Relaxed crystal structures

CuCr2Te4 (Fd-3m), relaxed in PBE:
{"group": "Fd-3m", "origin": 2, "cell": {"a": 11.21}, "sites": [["Cu", "8a", 0.125, 0.125, 0.125], ["Cr", "16d", 0.5, 0.5, 0.5], ["Te", "32e", 0.2573, 0.2573, 0.2573]]}

MnPdTe (F-43m), relaxed in PBE:
{"group": "F-43m", "cell": {"a": 6.325}, "sites": [["Mn", "4a", 0, 0, 0], ["Te", "4b", 0.5, 0.5, 0.5], ["Pd", "4c", 0.25, 0.25, 0.25]]}

MnTe2 (Fd-3m), relaxed in PBE:
{"group": "Fd-3m", "origin": 2, "cell": {"a": 10.914}, "sites": [["Mn", "16d", 0.5, 0.5, 0.5], ["Te", "32e", 0.2535, 0.2535, 0.2535]]}

LiCr2Te4 (Fd-3m), relaxed in PBE:
{"group": "Fd-3m", "origin": 2, "cell": {"a": 11.407}, "sites": [["Li", "8a", 0.125, 0.125, 0.125], ["Cr", "16d", 0.5, 0.5, 0.5], ["Te", "32e", 0.2608, 0.2608, 0.2608]]}

CrTe2 (Fd-3m), relaxed in PBE:
{"group": "Fd-3m", "origin": 2, "cell": {"a": 10.908}, "sites": [["Cr", "16d", 0.5, 0.5, 0.5], ["Te", "32e", 0.2523, 0.2523, 0.2523]]}

Cr5Te8 (C2/m), relaxed in PBE:
{"group": "C2/m", "cell": {"a": 13.685, "b": 7.906, "c": 9.228, "beta": 138.54}, "sites": [["Cr", "2a", 0, 0, 0], ["Cr", "4i", 0.2546, 0, 0.5198], ["Cr", "4h", 0, 0.2322, 0.5], ["Te", "4i", 0.2993, 0, 0.2706], ["Te", "4i", 0.7857, 0, 0.2379], ["Te", "8j", 0.5417, 0.2537, 0.2529]]}

AgCr2Te4 (Fd-3m), relaxed in PBE:
{"group": "Fd-3m", "origin": 2, "cell": {"a": 11.5}, "sites": [["Ag", "8a", 0.125, 0.125, 0.125], ["Cr", "16d", 0.5, 0.5, 0.5], ["Te", "32e", 0.2629, 0.2629, 0.2629]]}
